Relaxed structures from a DFT study of Ru at the coincidence interface of Rh(111) with Ti-terminated TiN(111)

They can include metastable forms and reference structures, such as a clean host or a free molecule. Learned potentials proposed many of the starting structures, and made any amorphous part.

A periodic cell (N39Rh95RuTi52), relaxed in r2SCAN with the first 42 atoms held:
187
Lattice="10.7495 0 0 -5.3747 9.3093 0 5.3747 -3.1031 22.6404" pbc="T T T"
N -0.007 6.211 18.443
N 8.236 -2.382 18.465
N 11.131 -1.672 18.489
N 14.062 -0.972 18.465
N 6.213 -0.243 18.474
N 9.096 0.505 18.489
N 11.999 1.18 18.489
N 4.157 1.887 18.52
N 7.029 2.67 18.52
N 9.928 3.368 18.465
N 2.043 4.051 18.474
N 4.915 4.766 18.52
N 7.847 5.515 18.474
Ti 10.742 0.004 19.644
Ti 12.8 -2.107 19.669
Ti 4.987 -1.451 19.657
Ti 7.885 -0.723 19.669
Ti 2.906 0.68 19.663
Ti 5.868 1.402 19.665
Ti 8.7 2.19 19.663
Ti 11.541 2.843 19.669
Ti 3.639 3.527 19.665
Ti 6.594 4.395 19.665
Ti 9.505 5.058 19.657
Ti 1.61 5.716 19.657
Ti 4.495 6.453 19.663
Rh 3.951 -0.752 21.787
Rh 6.628 -0.761 21.791
Rh 9.431 -0.79 21.755
Rh 12.085 -0.733 21.755
Rh 8.003 1.464 21.804
Rh 10.709 1.537 21.755
Rh 2.626 1.647 21.804
Rh 9.418 3.81 21.787
Rh 1.387 3.95 21.791
Rh 8.087 6.134 21.791
Rh -0.007 6.211 21.763
Rh 5.473 6.212 21.804
Rh 2.733 6.264 21.787
Rh 5.28 1.582 21.918
Rh 6.732 3.795 21.918
Rh 4.089 3.946 21.918
Rh -0.029 1.544 1.424
Rh 8.063 1.537 1.411
Rh 2.663 1.561 1.411
Rh 5.388 1.556 1.407
Rh -1.39 3.878 1.442
Rh 1.297 3.861 1.436
Rh 4.016 3.867 1.407
Rh 6.704 3.9 1.408
Rh 2.706 6.178 1.448
Rh 5.383 6.226 1.411
Rh -2.693 6.256 1.44
Rh 1.379 8.516 1.44
Rh 4.049 8.523 1.423
Rh -4.034 8.565 1.424
Rh -1.333 8.576 1.446
Rh -0.005 6.211 1.479
Rh 1.337 0.789 3.615
Rh 4.031 0.795 3.616
Rh 6.716 0.779 3.613
Rh 9.397 0.775 3.615
Rh -0.022 3.101 3.619
Rh 2.678 3.107 3.607
Rh 5.37 3.107 3.608
Rh 8.043 3.104 3.61
Rh -1.359 5.438 3.626
Rh 1.341 5.424 3.627
Rh 4.036 5.424 3.616
Rh 6.713 5.438 3.613
Rh -2.688 7.78 3.621
Rh 0.003 7.769 3.622
Rh 2.696 7.752 3.621
Rh 5.379 7.763 3.615
Rh 2.681 0.004 5.806
Rh 5.387 0.021 5.814
Rh 8.076 0.006 5.803
Rh 10.745 0.006 5.815
Rh 1.337 2.318 5.805
Rh 4.037 2.32 5.819
Rh 6.709 2.335 5.822
Rh 9.396 2.334 5.807
Rh 2.682 4.639 5.8
Rh -0.013 4.652 5.795
Rh 5.362 4.663 5.804
Rh 8.042 4.668 5.8
Rh -1.35 6.999 5.794
Rh 1.349 6.986 5.795
Rh 4.027 6.982 5.81
Rh 6.704 6.996 5.807
Rh -0.005 6.213 7.939
Rh 6.749 -0.752 7.975
Rh 9.409 -0.787 8.011
Rh 12.1 -0.754 8.012
Rh 4.075 -0.738 7.983
Rh 2.716 1.55 8.01
Ru 5.393 1.569 7.976
Rh 8.038 1.577 8.01
Rh 10.726 1.557 8.012
Rh 1.327 3.845 7.973
Rh 4.032 3.843 7.998
Rh 6.685 3.886 7.999
Rh 9.36 3.905 7.98
Rh 2.682 6.166 7.981
Rh 5.357 6.194 8.008
Rh 8.034 6.244 7.974
Rh 1.28 5.374 10.137
Rh -1.365 5.524 10.143
Rh 0.088 7.737 10.15
Rh 9.401 0.745 10.3
Rh 1.309 0.799 10.3
Rh 4.11 0.768 10.252
Rh 6.787 0.764 10.255
Rh -0.106 3.108 10.252
Rh 2.632 3.053 10.276
Rh 5.372 3.108 10.282
Rh 8.028 3.187 10.274
Rh 3.981 5.369 10.266
Rh 6.696 5.507 10.268
Rh 2.74 7.675 10.252
Rh 5.405 7.783 10.302
Rh -2.638 7.853 10.254
Ti 4.865 -1.394 12.396
Ti 7.827 -0.673 12.396
Ti 10.74 0.002 12.415
Ti 2.848 0.734 12.39
Ti 5.745 1.461 12.399
Ti 8.683 2.115 12.389
Ti 0.862 2.865 12.396
Ti 3.748 3.603 12.403
Ti 6.607 4.262 12.404
Ti 9.512 4.925 12.395
Ti 1.717 5.792 12.395
Ti 4.567 6.474 12.391
Ti 7.408 7.13 12.397
N 0.443 4.552 13.538
N -1.672 6.649 13.54
N 1.202 7.431 13.54
N 9.483 -1.172 13.568
N 12.388 -0.494 13.568
N 4.521 0.253 13.582
N 7.419 0.98 13.59
N 10.352 1.681 13.569
N 2.498 2.392 13.593
N 5.367 3.107 13.613
N 8.261 3.802 13.586
N 3.315 5.268 13.584
N 6.181 5.95 13.593
Ti -0.01 6.21 14.744
Ti 11.143 -1.673 14.791
Ti 3.289 -0.959 14.774
Ti 6.186 -0.227 14.771
Ti 9.088 0.495 14.79
Ti 11.992 1.19 14.791
Ti 4.132 1.908 14.785
Ti 7.021 2.638 14.786
Ti 9.927 3.343 14.775
Ti 2.068 4.065 14.772
Ti 4.944 4.775 14.786
Ti 7.843 5.484 14.774
Ti 2.883 6.941 14.775
N 12.802 -2.153 16.024
N 4.95 -1.43 16.014
N 7.842 -0.701 16.024
N 10.741 0.005 16.029
N 2.891 0.711 16.034
N 5.783 1.439 16.044
N 8.681 2.162 16.034
N 11.58 2.868 16.025
N 3.714 3.581 16.045
N 6.603 4.301 16.045
N 9.505 5.016 16.014
N 1.644 5.737 16.013
N 4.528 6.45 16.034
Ti 6.601 -1.899 17.273
Ti 9.491 -1.181 17.266
Ti 12.395 -0.487 17.267
Ti 4.547 0.236 17.286
Ti 7.445 0.97 17.284
Ti 10.34 1.682 17.267
Ti 2.477 2.378 17.284
Ti 5.368 3.108 17.315
Ti 8.265 3.834 17.286
Ti 0.415 4.542 17.273
Ti 3.29 5.253 17.287
Ti 6.181 5.975 17.284
Ti 9.086 6.679 17.272

A periodic cell (N39Rh95RuTi52), relaxed in r2SCAN with the first 42 atoms held:
187
Lattice="10.7495 0 0 -5.3747 9.3093 0 5.3747 -3.1031 22.6404" pbc="T T T"
N -0.007 6.211 18.443
N 8.236 -2.382 18.465
N 11.131 -1.672 18.489
N 14.062 -0.972 18.465
N 6.213 -0.243 18.474
N 9.096 0.505 18.489
N 11.999 1.18 18.489
N 4.157 1.887 18.52
N 7.029 2.67 18.52
N 9.928 3.368 18.465
N 2.043 4.051 18.474
N 4.915 4.766 18.52
N 7.847 5.515 18.474
Ti 10.742 0.004 19.644
Ti 12.8 -2.107 19.669
Ti 4.987 -1.451 19.657
Ti 7.885 -0.723 19.669
Ti 2.906 0.68 19.663
Ti 5.868 1.402 19.665
Ti 8.7 2.19 19.663
Ti 11.541 2.843 19.669
Ti 3.639 3.527 19.665
Ti 6.594 4.395 19.665
Ti 9.505 5.058 19.657
Ti 1.61 5.716 19.657
Ti 4.495 6.453 19.663
Rh 3.951 -0.752 21.787
Rh 6.628 -0.761 21.791
Rh 9.431 -0.79 21.755
Rh 12.085 -0.733 21.755
Rh 8.003 1.464 21.804
Rh 10.709 1.537 21.755
Rh 2.626 1.647 21.804
Rh 9.418 3.81 21.787
Rh 1.387 3.95 21.791
Rh 8.087 6.134 21.791
Rh -0.007 6.211 21.763
Rh 5.473 6.212 21.804
Rh 2.733 6.264 21.787
Rh 5.28 1.582 21.918
Rh 6.732 3.795 21.918
Rh 4.089 3.946 21.918
Rh -0.028 1.545 1.423
Rh 8.062 1.538 1.411
Rh 2.663 1.562 1.411
Rh 5.388 1.557 1.407
Rh -1.391 3.88 1.442
Rh 1.298 3.862 1.44
Rh 4.015 3.868 1.407
Rh 6.704 3.903 1.403
Rh 2.706 6.18 1.447
Rh 5.382 6.227 1.411
Rh -2.693 6.258 1.435
Rh 1.379 8.517 1.439
Rh 4.048 8.524 1.423
Rh -4.034 8.566 1.423
Rh -1.333 8.578 1.446
Rh -0.006 6.213 1.482
Rh 1.335 0.79 3.615
Rh 4.03 0.798 3.615
Rh 6.715 0.782 3.613
Rh 9.397 0.777 3.615
Rh -0.024 3.104 3.613
Rh 2.68 3.107 3.614
Rh 5.371 3.112 3.601
Rh 8.041 3.107 3.614
Rh -1.361 5.44 3.625
Rh 1.34 5.425 3.627
Rh 4.037 5.426 3.615
Rh 6.712 5.441 3.612
Rh -2.691 7.782 3.615
Rh 0.002 7.773 3.627
Rh 2.697 7.754 3.621
Rh 5.379 7.765 3.615
Rh 2.684 0.018 5.819
Rh 5.389 0.012 5.798
Rh 8.071 0.014 5.806
Rh 10.74 0.005 5.811
Rh 1.34 2.316 5.817
Rh 4.019 2.322 5.821
Rh 6.714 2.342 5.805
Rh 9.4 2.337 5.807
Rh 2.679 4.649 5.797
Rh -0.013 4.653 5.793
Rh 5.36 4.659 5.805
Rh 8.042 4.673 5.8
Rh -1.354 7.003 5.793
Rh 1.348 6.986 5.795
Rh 4.029 6.984 5.809
Rh 6.704 7.001 5.805
Rh -0.006 6.217 7.938
Rh 6.753 -0.761 7.972
Rh 9.411 -0.782 8.011
Rh 4.057 -0.732 7.981
Rh 12.107 -0.739 8.014
Ru 2.705 1.558 7.992
Rh 5.378 1.572 7.996
Rh 8.052 1.58 8.008
Rh 10.741 1.56 8.012
Rh 1.33 3.84 7.974
Rh 4.016 3.849 7.997
Rh 6.689 3.901 7.995
Rh 9.364 3.91 7.979
Rh 2.683 6.168 7.979
Rh 5.357 6.2 8.008
Rh 8.033 6.248 7.972
Rh 1.277 5.379 10.137
Rh -1.365 5.529 10.142
Rh 0.082 7.745 10.14
Rh 4.103 0.774 10.25
Rh 9.405 0.747 10.3
Rh 1.31 0.804 10.284
Rh 6.785 0.767 10.267
Rh -0.108 3.113 10.257
Rh 2.629 3.063 10.252
Rh 5.372 3.112 10.301
Rh 8.027 3.189 10.264
Rh 3.978 5.374 10.263
Rh 6.696 5.511 10.269
Rh 2.738 7.677 10.25
Rh 5.405 7.788 10.301
Rh -2.639 7.854 10.261
Ti 4.867 -1.398 12.394
Ti 7.826 -0.672 12.393
Ti 10.737 0 12.414
Ti 2.849 0.731 12.387
Ti 5.749 1.46 12.401
Ti 8.682 2.115 12.387
Ti 0.862 2.864 12.394
Ti 3.752 3.601 12.4
Ti 6.605 4.261 12.403
Ti 9.513 4.924 12.393
Ti 1.719 5.79 12.394
Ti 4.568 6.473 12.39
Ti 7.408 7.129 12.397
N 0.444 4.551 13.537
N -1.672 6.648 13.539
N 1.202 7.43 13.538
N 9.484 -1.171 13.567
N 12.388 -0.496 13.566
N 4.521 0.25 13.578
N 7.42 0.98 13.592
N 10.352 1.68 13.567
N 2.498 2.391 13.59
N 5.366 3.107 13.614
N 8.262 3.802 13.584
N 3.316 5.267 13.582
N 6.18 5.949 13.593
Ti -0.009 6.209 14.744
Ti 11.143 -1.674 14.79
Ti 3.289 -0.96 14.773
Ti 6.185 -0.227 14.77
Ti 9.087 0.495 14.789
Ti 11.993 1.19 14.789
Ti 4.132 1.906 14.784
Ti 7.022 2.639 14.786
Ti 9.927 3.342 14.774
Ti 2.069 4.064 14.77
Ti 4.944 4.775 14.786
Ti 7.843 5.483 14.773
Ti 2.883 6.941 14.773
N 12.802 -2.153 16.024
N 4.951 -1.431 16.013
N 7.842 -0.702 16.023
N 10.742 0.005 16.028
N 2.891 0.71 16.033
N 5.782 1.439 16.044
N 8.681 2.161 16.033
N 11.58 2.867 16.023
N 3.714 3.581 16.044
N 6.603 4.301 16.045
N 9.505 5.016 16.013
N 1.645 5.736 16.012
N 4.528 6.45 16.033
Ti 6.602 -1.899 17.272
Ti 9.491 -1.181 17.266
Ti 12.395 -0.487 17.267
Ti 4.547 0.235 17.286
Ti 7.445 0.969 17.284
Ti 10.34 1.682 17.267
Ti 2.476 2.378 17.283
Ti 5.368 3.108 17.315
Ti 8.265 3.834 17.285
Ti 0.415 4.542 17.273
Ti 3.29 5.253 17.286
Ti 6.181 5.975 17.284
Ti 9.086 6.679 17.272

A periodic cell (N39Rh95RuTi52), relaxed in r2SCAN with the first 42 atoms held:
187
Lattice="10.7495 0 0 -5.3747 9.3093 0 5.3747 -3.1031 22.6404" pbc="T T T"
N -0.007 6.211 18.443
N 8.236 -2.382 18.465
N 11.131 -1.672 18.489
N 14.062 -0.972 18.465
N 6.213 -0.243 18.474
N 9.096 0.505 18.489
N 11.999 1.18 18.489
N 4.157 1.887 18.52
N 7.029 2.67 18.52
N 9.928 3.368 18.465
N 2.043 4.051 18.474
N 4.915 4.766 18.52
N 7.847 5.515 18.474
Ti 10.742 0.004 19.644
Ti 12.8 -2.107 19.669
Ti 4.987 -1.451 19.657
Ti 7.885 -0.723 19.669
Ti 2.906 0.68 19.663
Ti 5.868 1.402 19.665
Ti 8.7 2.19 19.663
Ti 11.541 2.843 19.669
Ti 3.639 3.527 19.665
Ti 6.594 4.395 19.665
Ti 9.505 5.058 19.657
Ti 1.61 5.716 19.657
Ti 4.495 6.453 19.663
Rh 3.951 -0.752 21.787
Rh 6.628 -0.761 21.791
Rh 9.431 -0.79 21.755
Rh 12.085 -0.733 21.755
Rh 8.003 1.464 21.804
Rh 10.709 1.537 21.755
Rh 2.626 1.647 21.804
Rh 9.418 3.81 21.787
Rh 1.387 3.95 21.791
Rh 8.087 6.134 21.791
Rh -0.007 6.211 21.763
Rh 5.473 6.212 21.804
Rh 2.733 6.264 21.787
Rh 5.28 1.582 21.918
Rh 6.732 3.795 21.918
Rh 4.089 3.946 21.918
Rh -0.029 1.545 1.42
Rh 8.062 1.538 1.41
Rh 2.662 1.562 1.412
Rh 5.388 1.557 1.406
Rh -1.391 3.879 1.446
Rh 1.297 3.862 1.44
Rh 4.015 3.868 1.407
Rh 6.703 3.901 1.407
Rh 2.706 6.178 1.447
Rh 5.382 6.227 1.411
Rh -2.693 6.257 1.438
Rh 1.378 8.516 1.439
Rh 4.048 8.524 1.421
Rh -4.036 8.566 1.42
Rh -1.333 8.577 1.446
Rh -0.006 6.212 1.482
Rh 1.334 0.789 3.614
Rh 4.028 0.795 3.615
Rh 6.716 0.779 3.612
Rh 9.396 0.775 3.614
Rh -0.023 3.1 3.614
Rh 2.677 3.107 3.613
Rh 5.369 3.109 3.607
Rh 8.043 3.105 3.616
Rh -1.361 5.44 3.626
Rh 1.34 5.425 3.627
Rh 4.035 5.428 3.616
Rh 6.712 5.442 3.612
Rh -2.693 7.783 3.614
Rh 0.003 7.771 3.626
Rh 2.697 7.754 3.615
Rh 5.377 7.765 3.615
Rh 2.684 0.006 5.806
Rh 5.384 0.018 5.797
Rh 8.07 0.009 5.804
Rh 10.743 0.007 5.814
Rh 1.331 2.321 5.805
Rh 4.026 2.325 5.807
Rh 6.718 2.339 5.807
Rh 9.398 2.338 5.808
Rh 2.682 4.641 5.797
Rh -0.016 4.665 5.807
Rh 5.36 4.663 5.806
Rh 8.037 4.67 5.796
Rh -1.343 6.994 5.806
Rh 1.339 6.979 5.807
Rh 4.023 6.985 5.808
Rh 6.703 6.999 5.804
Ru -0.007 6.213 7.937
Rh 4.073 -0.76 7.979
Rh 6.747 -0.778 7.971
Rh 9.406 -0.786 8.011
Rh 12.098 -0.754 8.011
Rh 2.7 1.554 8.009
Rh 5.391 1.568 7.995
Rh 8.05 1.578 8.01
Rh 10.724 1.561 8.012
Rh 1.312 3.859 7.971
Rh 4.022 3.86 7.994
Rh 6.692 3.901 7.994
Rh 9.367 3.925 7.98
Rh 2.665 6.166 7.981
Rh 5.355 6.198 8.009
Rh 8.046 6.249 7.971
Rh 1.275 5.376 10.135
Rh -1.371 5.527 10.139
Rh 0.081 7.743 10.136
Rh 9.4 0.747 10.301
Rh 1.306 0.804 10.3
Rh 4.108 0.772 10.265
Rh 6.784 0.761 10.265
Rh -0.111 3.111 10.258
Rh 2.627 3.061 10.265
Rh 5.37 3.11 10.295
Rh 8.024 3.189 10.265
Rh 3.977 5.372 10.263
Rh 6.697 5.511 10.267
Rh 2.736 7.674 10.257
Rh 5.402 7.784 10.3
Rh -2.642 7.857 10.259
Ti 4.865 -1.398 12.398
Ti 7.827 -0.67 12.395
Ti 10.74 0.002 12.414
Ti 2.851 0.73 12.389
Ti 5.748 1.46 12.402
Ti 8.683 2.116 12.388
Ti 0.864 2.864 12.396
Ti 3.75 3.602 12.401
Ti 6.606 4.261 12.403
Ti 9.518 4.924 12.398
Ti 1.717 5.794 12.399
Ti 4.567 6.474 12.391
Ti 7.409 7.128 12.396
N 0.445 4.551 13.54
N -1.671 6.648 13.541
N 1.203 7.431 13.54
N 9.485 -1.172 13.568
N 12.388 -0.496 13.568
N 4.522 0.251 13.583
N 7.421 0.981 13.593
N 10.353 1.68 13.568
N 2.499 2.391 13.592
N 5.367 3.107 13.615
N 8.263 3.803 13.584
N 3.316 5.267 13.583
N 6.181 5.949 13.593
Ti -0.009 6.21 14.747
Ti 11.144 -1.674 14.791
Ti 3.289 -0.961 14.775
Ti 6.187 -0.227 14.772
Ti 9.089 0.496 14.791
Ti 11.993 1.19 14.791
Ti 4.133 1.907 14.785
Ti 7.023 2.639 14.786
Ti 9.928 3.342 14.775
Ti 2.069 4.064 14.771
Ti 4.944 4.775 14.786
Ti 7.844 5.484 14.773
Ti 2.883 6.941 14.775
N 12.802 -2.153 16.025
N 4.951 -1.431 16.014
N 7.843 -0.701 16.025
N 10.742 0.004 16.029
N 2.891 0.71 16.034
N 5.783 1.44 16.045
N 8.682 2.162 16.034
N 11.581 2.868 16.024
N 3.715 3.581 16.045
N 6.604 4.302 16.045
N 9.505 5.016 16.014
N 1.645 5.736 16.014
N 4.529 6.45 16.034
Ti 6.602 -1.899 17.273
Ti 9.491 -1.181 17.267
Ti 12.395 -0.487 17.267
Ti 4.547 0.236 17.286
Ti 7.445 0.97 17.284
Ti 10.34 1.682 17.267
Ti 2.477 2.377 17.284
Ti 5.368 3.108 17.315
Ti 8.265 3.834 17.286
Ti 0.415 4.542 17.273
Ti 3.291 5.253 17.287
Ti 6.181 5.975 17.284
Ti 9.086 6.679 17.273

A periodic cell (N39Rh95RuTi52), relaxed in r2SCAN with the first 42 atoms held:
187
Lattice="10.7495 0 0 -5.3747 9.3093 0 5.3747 -3.1031 22.6404" pbc="T T T"
N -0.007 6.211 18.443
N 8.236 -2.382 18.465
N 11.131 -1.672 18.489
N 14.062 -0.972 18.465
N 6.213 -0.243 18.474
N 9.096 0.505 18.489
N 11.999 1.18 18.489
N 4.157 1.887 18.52
N 7.029 2.67 18.52
N 9.928 3.368 18.465
N 2.043 4.051 18.474
N 4.915 4.766 18.52
N 7.847 5.515 18.474
Ti 10.742 0.004 19.644
Ti 12.8 -2.107 19.669
Ti 4.987 -1.451 19.657
Ti 7.885 -0.723 19.669
Ti 2.906 0.68 19.663
Ti 5.868 1.402 19.665
Ti 8.7 2.19 19.663
Ti 11.541 2.843 19.669
Ti 3.639 3.527 19.665
Ti 6.594 4.395 19.665
Ti 9.505 5.058 19.657
Ti 1.61 5.716 19.657
Ti 4.495 6.453 19.663
Rh 3.951 -0.752 21.787
Rh 6.628 -0.761 21.791
Rh 9.431 -0.79 21.755
Rh 12.085 -0.733 21.755
Rh 8.003 1.464 21.804
Rh 10.709 1.537 21.755
Rh 2.626 1.647 21.804
Rh 9.418 3.81 21.787
Rh 1.387 3.95 21.791
Rh 8.087 6.134 21.791
Rh -0.007 6.211 21.763
Rh 5.473 6.212 21.804
Rh 2.733 6.264 21.787
Rh 5.28 1.582 21.918
Rh 6.732 3.795 21.918
Rh 4.089 3.946 21.918
Rh -0.03 1.547 1.423
Rh 8.061 1.539 1.409
Rh 2.661 1.564 1.411
Rh 5.387 1.558 1.406
Rh -1.391 3.88 1.446
Rh 1.297 3.863 1.439
Rh 4.014 3.869 1.407
Rh 6.703 3.903 1.407
Rh 2.705 6.18 1.446
Rh 5.382 6.229 1.407
Rh -2.695 6.259 1.435
Rh 1.377 8.518 1.439
Rh 4.047 8.526 1.424
Rh -4.036 8.567 1.419
Rh -1.335 8.579 1.446
Rh -0.006 6.214 1.482
Rh 1.332 0.791 3.608
Rh 4.027 0.799 3.613
Rh 6.714 0.783 3.612
Rh 9.396 0.778 3.614
Rh -0.023 3.105 3.62
Rh 2.677 3.11 3.613
Rh 5.367 3.113 3.607
Rh 8.04 3.109 3.616
Rh -1.364 5.443 3.62
Rh 1.339 5.427 3.627
Rh 4.037 5.43 3.608
Rh 6.71 5.444 3.611
Rh -2.693 7.784 3.619
Rh 0.001 7.773 3.627
Rh 2.696 7.754 3.62
Rh 5.376 7.767 3.614
Rh 2.679 0.015 5.804
Rh 5.381 0.017 5.801
Rh 8.071 0.014 5.805
Rh 10.743 0.012 5.812
Rh 1.331 2.333 5.82
Rh 4.03 2.329 5.802
Rh 6.713 2.346 5.807
Rh 9.39 2.338 5.804
Rh 2.669 4.642 5.812
Rh -0.008 4.652 5.806
Rh 5.356 4.664 5.805
Rh 8.042 4.676 5.8
Rh -1.355 7.002 5.792
Rh 1.346 6.994 5.791
Rh 4.023 6.986 5.807
Rh 6.699 7.003 5.805
Rh -0.004 6.21 7.937
Rh 6.751 -0.759 7.971
Rh 9.407 -0.78 8.011
Rh 4.06 -0.74 7.978
Rh 12.094 -0.746 8.01
Rh 2.688 1.571 8.008
Rh 5.387 1.577 7.995
Rh 8.049 1.584 8.008
Rh 10.73 1.58 8.011
Ru 1.321 3.857 7.96
Rh 4.004 3.864 7.997
Rh 6.688 3.906 7.995
Rh 9.373 3.916 7.98
Rh 2.671 6.163 7.979
Rh 5.35 6.201 8.007
Rh 8.03 6.249 7.972
Rh 1.267 5.386 10.13
Rh 0.076 7.751 10.134
Rh -0.109 3.116 10.241
Rh -1.372 5.538 10.151
Rh 2.731 7.682 10.247
Rh 1.303 0.808 10.307
Rh 4.101 0.782 10.264
Rh 6.782 0.77 10.267
Rh 9.399 0.755 10.299
Rh 2.623 3.065 10.255
Rh 5.366 3.116 10.293
Rh 8.026 3.193 10.265
Rh 3.971 5.378 10.271
Rh 6.69 5.514 10.267
Rh 5.397 7.791 10.299
Rh -2.646 7.863 10.252
Ti 4.869 -1.399 12.392
Ti 7.828 -0.672 12.394
Ti 10.741 0.002 12.413
Ti 2.851 0.727 12.389
Ti 5.748 1.459 12.401
Ti 8.681 2.114 12.387
Ti 0.866 2.862 12.395
Ti 3.752 3.602 12.402
Ti 6.606 4.261 12.402
Ti 9.515 4.92 12.392
Ti 1.724 5.786 12.396
Ti 4.57 6.474 12.39
Ti 7.411 7.126 12.394
N 0.445 4.549 13.537
N -1.67 6.646 13.539
N 1.205 7.427 13.536
N 9.485 -1.172 13.567
N 12.388 -0.498 13.567
N 4.523 0.249 13.581
N 7.421 0.979 13.592
N 10.352 1.68 13.567
N 2.5 2.389 13.589
N 5.367 3.106 13.614
N 8.262 3.801 13.585
N 3.318 5.266 13.583
N 6.183 5.949 13.592
Ti -0.008 6.208 14.742
Ti 11.144 -1.674 14.79
Ti 3.29 -0.962 14.774
Ti 6.188 -0.23 14.77
Ti 9.089 0.495 14.789
Ti 11.993 1.189 14.79
Ti 4.133 1.906 14.784
Ti 7.022 2.637 14.786
Ti 9.928 3.342 14.773
Ti 2.07 4.062 14.771
Ti 4.945 4.774 14.785
Ti 7.845 5.483 14.772
Ti 2.884 6.939 14.774
N 12.802 -2.154 16.024
N 4.952 -1.432 16.013
N 7.843 -0.702 16.023
N 10.742 0.004 16.028
N 2.892 0.709 16.033
N 5.783 1.438 16.044
N 8.682 2.161 16.033
N 11.581 2.867 16.023
N 3.715 3.58 16.044
N 6.604 4.301 16.044
N 9.506 5.015 16.013
N 1.646 5.735 16.012
N 4.529 6.45 16.033
Ti 6.602 -1.899 17.272
Ti 9.491 -1.182 17.266
Ti 12.395 -0.487 17.267
Ti 4.548 0.235 17.285
Ti 7.445 0.969 17.283
Ti 10.341 1.682 17.267
Ti 2.477 2.377 17.284
Ti 5.369 3.107 17.315
Ti 8.265 3.834 17.285
Ti 0.415 4.542 17.272
Ti 3.291 5.253 17.286
Ti 6.181 5.975 17.283
Ti 9.086 6.679 17.272
